Relaxed structures from a DFT study of interstitial H in amorphous Ga-Zn oxide (Ga:Zn = 1:1)

They can include metastable forms and reference structures, such as a clean host or a free molecule. Learned potentials proposed many of the starting structures, and made any amorphous part.

A periodic cell (Ga36HO90Zn36, charge -1), relaxed in r2SCAN:
163
Lattice="12.7133 0 0 0 12.7133 0 0 0 12.7133" pbc="T T T"
Zn 3.643 8.977 0.047
O 2.926 1.5 0.138
Zn 2.629 12.139 0.144
Ga 6.921 9.325 0.247
O 9.676 3.578 0.404
Ga 4.484 6.051 0.413
O 5.224 9.866 0.605
O 8.008 10.768 0.551
O 0.501 6.457 0.737
O 12.479 9.105 0.7
Ga 1.413 2.341 0.81
O 3.026 4.964 0.795
Zn 4.986 1.795 0.853
O 5.777 12.641 1.016
O 7.049 2.512 1.074
Zn 12.333 12.335 1.084
Ga 7.69 12.498 1.142
O 7.529 7.952 1.3
O 10.701 11.383 1.412
O 0.068 1.368 1.515
Ga 6.399 4.156 1.48
O 10.612 6.664 1.643
Zn 9.371 8.222 1.633
O 2.958 8.162 1.681
Zn 9.653 4.96 1.754
Zn 1.118 7.913 1.832
Ga 4.955 11.152 1.913
O 3.134 11.393 1.899
O 4.823 3.322 2.188
O 5.12 6.371 2.169
Ga 11.736 9.846 2.292
O 1.756 3.131 2.438
O 7.614 4.952 2.618
O 0.197 11.19 2.633
Ga 3.131 4.281 2.697
Zn 6.949 6.842 2.731
O 8.2 12.708 2.861
O 9.998 9.488 3.039
Ga 3.781 7.331 3.069
O 12.526 8.301 3.222
Zn 9.814 11.691 3.225
O 6.021 10.767 3.323
Ga 1.848 11.284 3.313
Zn 0.736 1.616 3.408
O 9.917 3.935 3.411
Ga 11.3 6.894 3.536
O 2.734 5.893 3.561
O 12.395 5.421 3.796
H 9.668 6.801 3.818
Ga 5.163 2.486 3.884
O 4.94 0.714 4.029
O 1.844 0.22 4.082
Ga 8.236 3.806 4.125
Zn 6.668 12.472 4.056
Ga 11.469 3.974 4.382
O 4.452 8.423 4.354
Zn 6.254 9.238 4.393
O 1.899 9.753 4.378
O 6.864 2.657 4.488
O 3.772 3.511 4.471
O 7.472 7.678 4.455
O 12.183 2.351 4.632
Zn 9.538 8.525 4.724
Zn 1.332 5.638 4.841
O 10.52 12.208 4.926
Zn 3.375 0.321 5.184
Zn 0.269 8.799 5.232
O 11.238 7.677 5.396
Ga 3.403 9.604 5.358
Zn 10.835 1.251 5.533
O 8.173 4.943 5.627
O 9.197 2.46 5.736
O 3.86 11.287 5.853
Ga 7.42 6.592 5.953
O 7.026 12.423 6.049
Ga 3.048 3.335 6.14
O 1.451 4.159 6.102
Zn 7.489 1.614 6.159
O 11.178 4.566 6.235
O 1.031 7.053 6.172
O 9.436 9.773 6.171
O 6.273 9.626 6.325
Zn 11.092 10.972 6.27
O 3.014 1.572 6.697
Ga 9.466 4.014 6.689
Zn 11.745 6.437 6.719
O 5.665 6.617 6.712
O 12.698 10.038 6.702
Zn 8.053 10.947 6.752
Zn 5.464 11.447 6.828
O 3.488 8.61 6.976
Zn 0.007 3.348 7.089
O 11.487 1.888 7.35
O 4.45 3.814 7.299
Ga 5.332 8.409 7.309
O 8.383 7.007 7.429
Ga 2.199 7.388 7.512
Zn 9.137 8.694 7.823
O 6.893 2.213 7.925
Ga 4.928 5.437 7.953
O 10.772 11.847 8.102
Zn 5.026 2.182 8.173
Zn 0.97 10.342 8.264
Zn 2.26 1.076 8.372
O 9.009 4.125 8.443
O 3.173 6.029 8.377
O 8.163 10.252 8.588
Ga 10.876 0.874 8.718
O 11.704 6.266 8.662
O 5.177 11.004 8.696
O 1.059 3.635 8.847
O 1.238 8.279 8.82
Zn 7.871 5.782 8.86
O 2.068 11.824 8.867
O 5.764 8.469 9.053
O 10.599 8.869 9.116
Ga 8.157 2.633 9.184
O 4.107 0.966 9.275
Ga 12.156 7.908 9.363
O 9.132 1.073 9.454
Ga 2.44 4.672 9.51
O 6.017 5.482 9.466
Ga 10.822 10.657 9.486
Ga 6.657 10.106 9.615
Ga 3.801 11.8 9.55
Ga 10.7 5.353 9.986
O 12.013 1.017 10.135
O 12.613 10.585 10.053
Ga 0.181 2.685 10.224
O 11.227 3.579 10.241
O 9.097 6.275 10.197
O 1.755 1.517 10.307
O 3.794 3.657 10.259
Zn 5.737 7.271 10.525
Zn 0.706 12.426 10.475
O 6.944 11.715 10.644
Zn 1.965 7.665 10.72
Ga 8.583 12.514 10.731
O 7.622 3.189 10.835
O 1.84 5.783 10.845
Ga 3.496 1.887 10.945
O 9.941 11.325 10.928
Zn 5.729 3.855 10.963
Zn 8.934 7.901 11.069
O 12.594 8.072 11.126
O 7.147 8.774 11.169
O 3.86 11.894 11.369
O 2.265 9.34 11.522
O 5.247 1.878 11.623
O 11.294 5.768 11.698
Zn 5.631 12.626 11.658
O 4.352 7.302 11.826
Ga 0.497 9.841 11.792
O 0.628 3.501 12.21
Zn 11.299 3.898 12.234
O 0.802 11.685 12.321
O 8.47 0.705 12.378
Ga 8.304 2.571 12.458
O 10.05 8.532 12.451
O 5.884 4.943 12.614
Ga 1.434 5.225 12.554
Ga 11.653 7.299 12.685
Zn 9.861 10.489 12.665

A periodic cell (Ga36HO90Zn36, charge -1), relaxed in HSE06:
163
Lattice="12.7133 0 0 0 12.7133 0 0 0 12.7133" pbc="T T T"
O 2.918 1.504 0.127
Zn 3.646 8.947 0.062
Zn 2.633 12.142 0.141
Ga 6.917 9.317 0.253
O 9.676 3.57 0.397
Ga 4.49 6.038 0.425
O 8.003 10.759 0.546
O 5.224 9.859 0.607
O 0.51 6.468 0.722
O 12.472 9.109 0.689
Ga 1.415 2.344 0.809
O 3.026 4.965 0.805
Zn 4.985 1.786 0.85
O 5.779 12.631 1.012
O 7.051 2.505 1.065
Zn 12.338 12.337 1.078
Ga 7.688 12.487 1.135
O 7.535 7.946 1.299
O 10.705 11.383 1.405
O 0.073 1.37 1.509
Ga 6.404 4.14 1.483
O 10.622 6.651 1.645
Zn 9.378 8.207 1.647
O 2.956 8.164 1.706
Zn 9.656 4.946 1.757
Zn 1.115 7.921 1.822
Ga 4.954 11.145 1.906
O 3.138 11.4 1.901
O 4.83 3.315 2.191
O 5.118 6.37 2.176
Ga 11.738 9.85 2.282
O 1.772 3.121 2.435
O 7.61 4.942 2.616
O 0.206 11.184 2.615
Ga 3.139 4.274 2.7
Zn 6.95 6.832 2.729
O 8.192 12.695 2.85
O 10.011 9.492 3.029
Ga 3.778 7.319 3.078
O 12.525 8.309 3.215
Zn 9.825 11.712 3.217
O 6.008 10.755 3.318
Ga 1.847 11.284 3.31
Zn 0.734 1.616 3.403
O 9.91 3.94 3.424
Ga 11.308 6.901 3.53
O 2.744 5.878 3.57
O 12.387 5.424 3.811
H 9.662 6.819 3.801
Ga 5.172 2.488 3.887
O 4.944 0.723 4.03
Zn 6.66 12.454 4.05
O 1.84 0.216 4.08
Ga 8.229 3.817 4.13
Ga 11.461 3.98 4.389
O 4.437 8.414 4.362
Zn 6.234 9.228 4.402
O 1.902 9.761 4.375
O 6.866 2.666 4.492
O 3.785 3.511 4.472
O 7.457 7.67 4.456
O 12.178 2.361 4.619
Zn 9.554 8.545 4.72
Zn 1.334 5.631 4.844
O 10.546 12.217 4.914
Zn 3.374 0.321 5.174
Zn 0.271 8.8 5.234
O 11.241 7.674 5.388
Ga 3.397 9.604 5.357
Zn 10.842 1.261 5.53
O 8.171 4.95 5.628
O 9.196 2.459 5.742
O 3.859 11.284 5.843
Ga 7.414 6.597 5.956
O 7.024 12.414 6.039
Ga 3.062 3.341 6.137
O 1.459 4.144 6.097
Zn 7.49 1.606 6.158
O 11.168 4.564 6.24
O 1.036 7.047 6.178
O 9.435 9.783 6.169
O 6.261 9.622 6.331
Zn 11.09 10.985 6.276
O 3.053 1.581 6.702
Ga 9.457 4.012 6.686
Zn 11.749 6.433 6.713
O 5.665 6.626 6.728
O 12.711 10.061 6.685
Zn 8.04 10.936 6.755
Zn 5.457 11.443 6.823
O 3.484 8.61 6.973
Zn 0.007 3.357 7.095
O 4.448 3.832 7.303
Ga 5.324 8.412 7.319
O 11.5 1.884 7.354
O 8.369 7.015 7.43
Ga 2.201 7.39 7.514
Zn 9.14 8.698 7.821
O 6.88 2.174 7.928
Ga 4.926 5.446 7.962
Zn 5.009 2.176 8.146
O 10.777 11.858 8.111
Zn 0.969 10.351 8.257
Zn 2.269 1.068 8.366
O 8.975 4.102 8.428
O 3.171 6.032 8.381
O 8.147 10.243 8.586
Ga 10.875 0.882 8.721
O 11.704 6.283 8.664
O 5.178 11.029 8.698
O 1.239 8.281 8.816
O 1.065 3.648 8.852
Zn 7.886 5.774 8.86
O 2.072 11.83 8.863
O 5.727 8.495 9.066
O 10.632 8.897 9.065
Ga 8.138 2.615 9.178
O 4.102 0.973 9.282
Ga 12.158 7.925 9.354
O 9.133 1.071 9.457
Ga 2.445 4.678 9.517
O 6.019 5.499 9.464
Ga 10.834 10.666 9.486
Ga 6.646 10.113 9.611
Ga 3.8 11.811 9.551
Ga 10.727 5.375 9.999
O 12.013 1.034 10.132
O 12.62 10.592 10.054
Ga 0.186 2.693 10.217
O 11.245 3.601 10.237
O 9.113 6.271 10.196
O 1.752 1.529 10.3
O 3.793 3.661 10.262
Zn 5.722 7.28 10.525
Zn 0.702 12.438 10.476
O 6.948 11.71 10.644
Zn 1.94 7.667 10.715
Ga 8.585 12.507 10.728
O 7.616 3.168 10.832
Ga 3.492 1.893 10.941
O 1.852 5.782 10.854
O 9.94 11.319 10.923
Zn 5.729 3.851 10.976
Zn 8.894 7.851 11.134
O 12.583 8.081 11.117
O 7.135 8.757 11.181
O 3.86 11.89 11.364
O 2.26 9.325 11.544
O 5.236 1.875 11.624
O 11.295 5.773 11.712
Zn 5.628 12.625 11.652
O 4.358 7.286 11.846
Ga 0.504 9.846 11.79
O 0.634 3.508 12.219
Zn 11.299 3.897 12.227
O 0.806 11.687 12.313
O 8.467 0.697 12.374
Ga 8.305 2.561 12.454
O 10.047 8.522 12.463
O 5.886 4.933 12.629
Ga 1.441 5.226 12.559
Ga 11.657 7.305 12.688
Zn 9.855 10.485 12.664

A periodic cell (Ga36HO90Zn36, charge -1), relaxed in r2SCAN:
163
Lattice="12.7133 0 0 0 12.7133 0 0 0 12.7133" pbc="T T T"
Zn 3.672 8.991 0.024
Ga 6.959 9.184 0.238
Zn 2.665 12.178 0.175
O 2.878 1.481 0.264
Ga 4.481 6.103 0.329
O 9.607 3.56 0.434
O 8.147 10.57 0.481
O 2.968 5.071 0.73
O 12.555 9.099 0.719
O 5.283 9.662 0.723
O 0.393 6.457 0.836
O 5.967 12.369 0.842
Ga 1.372 2.348 0.868
Ga 7.834 12.298 1.014
Zn 12.426 12.332 1.136
Zn 5.21 1.542 1.154
O 7.015 2.56 1.16
O 7.629 7.866 1.323
O 10.809 11.315 1.373
Ga 6.344 4.22 1.539
O 2.981 8.075 1.63
O 0.081 1.357 1.657
Zn 9.412 8.278 1.727
Zn 9.559 4.885 1.823
Zn 1.156 7.941 1.829
Ga 5.055 11.081 1.895
O 3.229 11.33 1.868
O 5.181 6.444 2.059
O 10.399 6.614 2.061
Ga 11.826 9.859 2.319
O 4.802 3.623 2.429
O 1.756 3.193 2.47
Ga 3.09 4.392 2.511
O 7.626 4.924 2.697
O 0.314 11.179 2.684
O 8.38 12.696 2.683
Zn 6.991 6.816 2.76
Ga 3.868 7.337 3.036
O 5.205 0.881 3.073
O 10.098 9.508 3.092
Zn 9.938 11.717 3.2
O 12.621 8.317 3.324
O 6.117 10.796 3.342
Ga 2.004 11.282 3.307
Zn 0.866 1.615 3.496
O 9.978 3.91 3.464
Ga 11.495 6.821 3.518
O 2.919 5.841 3.647
Zn 6.769 12.616 3.748
O 12.554 5.341 3.753
Ga 5.147 2.485 3.908
O 2.009 0.194 4.125
Ga 8.286 3.775 4.211
O 4.584 8.406 4.292
O 2.101 9.724 4.314
Ga 11.547 3.962 4.402
Zn 6.354 9.236 4.381
O 7.618 7.646 4.464
O 6.814 2.724 4.601
O 12.349 2.379 4.759
O 3.596 2.771 4.777
Zn 1.423 5.684 4.841
Zn 9.5 8.623 4.755
O 10.673 12.238 4.865
O 10.754 7.219 5.159
Zn 0.519 8.93 5.186
Zn 3.169 0.789 5.442
Ga 3.595 9.637 5.363
Zn 10.891 1.263 5.528
O 9.246 2.472 5.647
O 8.299 4.926 5.7
O 7.142 12.53 5.756
H 6.174 0.003 6.045
Ga 7.53 6.561 5.99
O 0.89 7.142 6.124
Zn 7.543 1.738 6.191
O 11.283 4.527 6.225
O 9.4 9.868 6.175
O 1.548 4.463 6.293
O 6.283 9.564 6.317
Zn 11.067 10.999 6.272
Ga 2.977 3.38 6.379
O 4.78 0.503 6.46
Zn 11.71 6.411 6.65
O 12.695 10.024 6.649
Zn 7.793 10.877 6.648
Ga 9.624 3.93 6.737
O 5.744 6.489 6.736
Zn 4.532 11.299 6.718
O 2.035 1.812 6.848
O 3.517 8.342 6.844
Zn 0.22 3.122 6.969
Ga 5.347 8.29 7.261
O 11.345 2.004 7.356
O 4.435 3.648 7.476
O 8.372 7.08 7.505
Ga 2.165 7.266 7.463
Zn 9.1 8.788 7.856
Zn 5.104 1.762 7.966
O 6.962 2.153 7.96
Ga 4.948 5.322 7.99
O 10.875 11.875 8.087
Zn 0.977 10.368 8.228
O 3.184 5.965 8.416
O 9.046 4.091 8.455
O 8.095 10.361 8.517
Zn 2.152 1.243 8.609
O 11.7 6.284 8.632
O 5.007 11.094 8.607
Ga 10.878 0.901 8.706
O 1.292 8.26 8.778
O 1.086 3.593 8.943
Zn 7.907 5.759 8.864
O 2.027 11.875 8.872
O 5.705 8.547 9.026
O 10.691 8.92 8.983
Ga 8.181 2.623 9.225
Ga 12.207 7.918 9.309
O 4.025 1.06 9.405
Ga 6.511 10.232 9.399
O 9.146 1.043 9.456
O 6.046 5.472 9.482
Ga 10.894 10.675 9.456
Ga 2.437 4.658 9.6
Ga 3.725 11.888 9.616
Ga 10.757 5.353 9.985
O 12.025 1.031 10.109
O 12.664 10.601 10.053
O 9.129 6.188 10.23
Ga 0.165 2.703 10.306
O 11.216 3.584 10.308
O 1.722 1.536 10.546
O 3.744 3.735 10.526
Zn 5.77 7.274 10.473
Zn 0.695 12.445 10.515
Zn 2.144 7.667 10.647
O 6.903 11.677 10.58
Ga 8.57 12.444 10.659
O 1.709 5.824 10.839
O 7.581 3.131 10.867
O 9.943 11.265 10.887
Zn 5.711 3.817 11.028
Ga 3.489 1.954 11.14
O 12.621 8.123 11.082
O 7.157 8.529 11.229
Zn 8.881 7.673 11.288
O 3.885 11.812 11.418
O 2.31 9.342 11.497
Zn 5.63 12.657 11.605
O 11.309 5.786 11.738
O 4.255 7.285 11.682
O 5.222 1.855 11.849
Ga 0.567 9.854 11.772
O 8.465 0.66 12.309
O 0.558 3.527 12.305
Zn 11.223 3.913 12.284
O 0.833 11.674 12.349
Ga 8.234 2.522 12.506
Ga 1.326 5.272 12.547
O 10.124 8.412 12.531
O 5.884 4.964 12.63
Ga 11.745 7.369 12.581
Zn 10 10.399 12.603

A periodic cell (Ga36HO90Zn36, charge -1), relaxed in HSE06:
163
Lattice="12.7133 0 0 0 12.7133 0 0 0 12.7133" pbc="T T T"
Zn 3.676 8.951 0.029
Zn 2.665 12.182 0.17
O 2.859 1.482 0.252
Ga 4.486 6.083 0.329
Ga 6.96 9.155 0.274
O 9.611 3.554 0.426
O 8.13 10.568 0.429
O 2.969 5.066 0.734
O 12.568 9.102 0.708
O 5.282 9.673 0.694
O 0.405 6.462 0.827
O 5.966 12.363 0.845
Ga 1.362 2.346 0.861
Ga 7.833 12.28 0.998
Zn 12.417 12.324 1.126
Zn 5.232 1.538 1.158
O 7.023 2.563 1.151
O 10.81 11.294 1.362
Ga 6.345 4.212 1.544
O 7.622 7.946 1.466
O 0.066 1.357 1.637
O 2.99 8.073 1.651
Zn 9.56 4.854 1.842
Zn 1.163 7.942 1.822
Zn 9.438 8.253 1.753
Ga 5.048 11.067 1.883
O 3.23 11.339 1.867
O 5.185 6.428 2.057
O 10.392 6.584 2.099
Ga 11.836 9.854 2.308
O 4.805 3.619 2.428
O 1.756 3.182 2.457
Ga 3.091 4.375 2.506
O 7.622 4.909 2.704
O 0.319 11.173 2.669
O 8.371 12.656 2.669
Zn 6.989 6.788 2.801
Ga 3.874 7.309 3.036
O 5.214 0.896 3.075
O 10.127 9.504 3.103
Zn 9.941 11.704 3.195
O 12.63 8.312 3.315
O 6.088 10.779 3.339
Ga 2.003 11.287 3.301
Zn 0.837 1.613 3.477
O 9.968 3.888 3.482
Ga 11.506 6.823 3.527
O 2.923 5.82 3.64
Zn 6.757 12.594 3.73
O 12.548 5.338 3.766
Ga 5.149 2.491 3.912
O 1.993 0.199 4.111
Ga 8.279 3.782 4.231
O 4.575 8.371 4.301
O 2.107 9.738 4.312
Ga 11.535 3.967 4.412
Zn 6.335 9.22 4.389
O 7.617 7.641 4.498
O 6.803 2.745 4.615
O 12.34 2.387 4.754
O 3.601 2.794 4.775
Zn 1.428 5.678 4.838
Zn 9.507 8.612 4.761
O 10.675 12.244 4.858
O 10.783 7.231 5.168
Zn 0.531 8.931 5.181
Zn 3.147 0.824 5.419
Ga 3.6 9.62 5.353
Zn 10.878 1.272 5.518
O 9.232 2.477 5.657
O 8.295 4.939 5.71
O 7.128 12.536 5.738
H 6.168 0.01 6.023
Ga 7.523 6.569 6.021
O 0.917 7.145 6.123
Zn 7.529 1.739 6.189
O 11.267 4.528 6.227
O 9.401 9.872 6.167
O 1.548 4.462 6.289
O 6.285 9.562 6.324
Zn 11.067 11.008 6.27
O 4.769 0.527 6.424
Ga 2.983 3.397 6.376
Zn 11.735 6.4 6.649
O 12.705 10.042 6.631
Zn 7.796 10.882 6.614
Ga 9.614 3.93 6.739
Zn 4.505 11.333 6.68
O 2.039 1.832 6.843
O 5.742 6.512 6.765
Zn 0.229 3.097 6.94
O 3.528 8.36 6.868
O 11.348 1.996 7.349
Ga 5.353 8.312 7.293
O 4.438 3.669 7.467
O 8.36 7.094 7.529
Ga 2.177 7.279 7.468
Zn 5.09 1.767 7.945
Zn 9.092 8.81 7.857
O 6.955 2.109 7.969
Ga 4.947 5.335 8.002
O 10.882 11.882 8.091
Zn 0.972 10.388 8.216
O 9.014 4.063 8.441
O 3.18 5.968 8.419
O 8.086 10.4 8.491
Zn 2.144 1.265 8.608
O 11.724 6.302 8.634
O 4.97 11.139 8.57
Ga 10.878 0.906 8.702
O 1.295 8.27 8.773
O 1.106 3.588 8.946
Zn 7.925 5.749 8.88
O 2.014 11.899 8.861
O 10.706 8.941 8.955
O 5.717 8.607 9.057
Ga 8.167 2.603 9.223
Ga 12.21 7.943 9.296
Ga 6.482 10.32 9.32
O 4.013 1.081 9.398
O 9.152 1.04 9.459
O 6.048 5.492 9.481
Ga 10.902 10.684 9.455
Ga 2.441 4.662 9.607
Ga 3.704 11.92 9.603
Ga 10.808 5.368 9.99
O 12.028 1.044 10.096
O 12.667 10.604 10.05
O 9.17 6.156 10.226
Ga 0.174 2.707 10.299
O 11.242 3.6 10.303
O 1.717 1.542 10.548
O 3.743 3.736 10.529
Zn 5.771 7.287 10.484
O 6.894 11.699 10.55
Zn 0.688 12.453 10.513
Zn 2.133 7.671 10.635
Ga 8.572 12.439 10.655
O 1.712 5.823 10.844
O 7.577 3.11 10.866
O 9.937 11.255 10.879
Zn 5.71 3.802 11.046
Ga 3.48 1.958 11.143
O 12.618 8.139 11.068
O 7.176 8.374 11.34
Zn 8.897 7.576 11.358
O 3.872 11.829 11.397
O 2.312 9.332 11.507
Zn 5.62 12.647 11.611
O 11.328 5.792 11.745
O 4.243 7.262 11.688
Ga 0.581 9.862 11.767
O 5.209 1.848 11.854
O 8.46 0.653 12.304
O 0.561 3.532 12.308
Zn 11.225 3.915 12.275
O 0.833 11.676 12.341
Ga 8.24 2.514 12.502
Ga 1.332 5.268 12.547
O 5.889 4.953 12.639
Ga 11.773 7.378 12.57
O 10.136 8.384 12.565
Zn 9.987 10.377 12.595

A periodic cell (Ga36O90Zn36), relaxed in r2SCAN:
162
Lattice="12.7133 0 0 0 12.7133 0 0 0 12.7133" pbc="T T T"
Zn 3.674 8.957 0.03
Zn 2.668 12.177 0.043
O 2.883 1.478 0.231
Ga 4.447 5.964 0.194
Ga 6.921 9.196 0.399
O 8.107 10.603 0.389
O 9.586 3.587 0.451
O 5.233 9.755 0.704
Ga 1.335 2.286 0.81
O 2.938 5.021 0.75
O 12.556 9.074 0.753
O 5.949 12.414 0.804
O 0.356 6.42 0.859
Ga 7.809 12.313 1.018
Zn 5.17 1.584 1.132
O 7.006 2.555 1.155
Zn 12.435 12.242 1.157
O 10.812 11.25 1.429
Ga 6.29 4.21 1.52
O 0.037 1.293 1.589
O 2.99 8.109 1.666
Zn 1.169 7.897 1.794
O 3.162 11.392 1.784
Zn 9.552 4.857 1.878
O 5.239 6.314 1.908
Zn 9.362 8.281 1.855
Ga 4.981 11.194 1.87
O 7.452 8.391 2.011
O 10.34 6.618 2.144
O 4.765 3.491 2.344
O 1.634 3.17 2.4
Ga 11.854 9.816 2.365
Ga 3.06 4.235 2.572
O 7.576 4.902 2.703
O 8.292 12.536 2.734
Zn 6.993 6.726 2.835
O 0.337 11.118 2.797
Ga 3.9 7.139 2.885
O 5.155 0.819 3.062
O 10.161 9.492 3.195
Ga 2.065 11.353 3.292
Zn 9.881 11.616 3.262
Zn 0.752 1.641 3.434
O 0.008 8.293 3.375
O 9.895 3.899 3.521
Ga 11.528 6.816 3.544
O 5.79 10.823 3.46
O 2.894 5.767 3.6
O 12.527 5.295 3.741
Zn 6.695 12.575 3.849
Ga 5.058 2.401 3.93
Zn 6.502 9.144 3.882
O 1.948 0.268 4.08
O 4.791 8.086 4.131
Ga 8.2 3.747 4.265
Ga 11.483 3.958 4.426
O 2.435 9.973 4.505
O 6.722 2.7 4.604
O 3.479 3 4.608
O 7.643 7.687 4.585
O 12.234 2.338 4.717
Zn 1.396 5.691 4.805
Zn 9.529 8.536 4.817
O 10.398 12.203 5.04
Zn 0.737 8.99 5.142
O 10.765 7.13 5.177
Ga 3.926 9.274 5.218
Zn 3.004 0.821 5.465
Zn 10.779 1.283 5.539
O 9.13 2.473 5.686
O 8.179 4.945 5.733
O 7.244 12.427 5.766
Ga 7.458 6.597 6.074
O 0.917 7.186 6.076
O 5.518 9.801 6.097
Zn 7.4 1.626 6.164
O 11.223 4.505 6.249
O 9.668 9.783 6.216
Zn 11.306 10.985 6.24
O 4.684 0.761 6.28
Ga 2.928 3.468 6.289
O 1.476 4.532 6.311
Zn 8.581 11.32 6.49
O 0.212 10.111 6.581
Zn 5.533 11.775 6.566
Ga 9.531 3.951 6.733
Zn 11.729 6.385 6.665
O 1.976 1.912 6.804
O 5.678 6.683 6.825
O 3.45 8.435 6.877
Zn 0.169 3.156 6.987
O 11.34 1.983 7.341
O 4.4 3.778 7.367
Ga 5.266 8.462 7.409
Ga 2.116 7.291 7.466
O 8.33 7.116 7.564
Zn 5.037 1.914 7.863
Zn 9.098 8.816 7.856
O 6.92 2.128 7.959
Ga 4.895 5.417 7.997
O 10.821 11.862 8.053
O 8.06 10.458 8.228
Zn 1.071 10.35 8.257
O 5.073 11.292 8.432
O 9.003 4.089 8.461
O 3.134 6.031 8.454
Zn 2.096 1.349 8.581
O 11.742 6.279 8.639
Ga 10.882 0.894 8.692
O 1.277 8.27 8.807
O 2.026 11.945 8.811
O 1.07 3.571 8.948
Zn 7.883 5.747 8.89
O 10.702 8.938 8.964
O 5.814 8.737 9.121
Ga 8.159 2.594 9.198
Ga 6.556 10.501 9.213
O 3.986 1.182 9.309
Ga 12.192 7.923 9.333
O 9.159 1.039 9.45
Ga 10.932 10.684 9.449
O 6.01 5.533 9.474
Ga 3.75 12.015 9.455
Ga 2.389 4.677 9.606
Ga 10.776 5.347 9.975
O 12.702 10.604 10.018
O 12.02 1.013 10.101
O 9.159 6.186 10.19
Ga 0.143 2.693 10.329
O 11.204 3.583 10.311
O 3.722 3.772 10.509
Zn 5.792 7.314 10.51
O 6.969 11.736 10.539
Zn 0.718 12.44 10.486
O 1.708 1.534 10.55
Zn 2.201 7.625 10.66
Ga 8.644 12.484 10.713
O 7.594 3.112 10.85
O 1.636 5.813 10.859
O 9.961 11.231 10.893
Zn 5.717 3.757 10.968
Ga 3.478 1.976 11.102
O 12.527 8.16 11.114
O 3.889 11.854 11.267
Zn 8.914 7.471 11.453
O 2.294 9.303 11.517
O 4.18 7.242 11.63
Zn 5.632 12.658 11.564
O 7.142 8.097 11.676
O 5.214 1.854 11.79
O 11.251 5.801 11.757
Ga 0.56 9.835 11.768
O 0.518 3.5 12.28
Zn 11.194 3.919 12.286
O 0.815 11.645 12.335
O 8.511 0.679 12.353
Ga 8.223 2.543 12.509
O 5.889 4.884 12.553
Ga 1.302 5.231 12.575
Ga 11.721 7.365 12.62
Zn 9.982 10.373 12.63
O 10.055 8.368 12.688
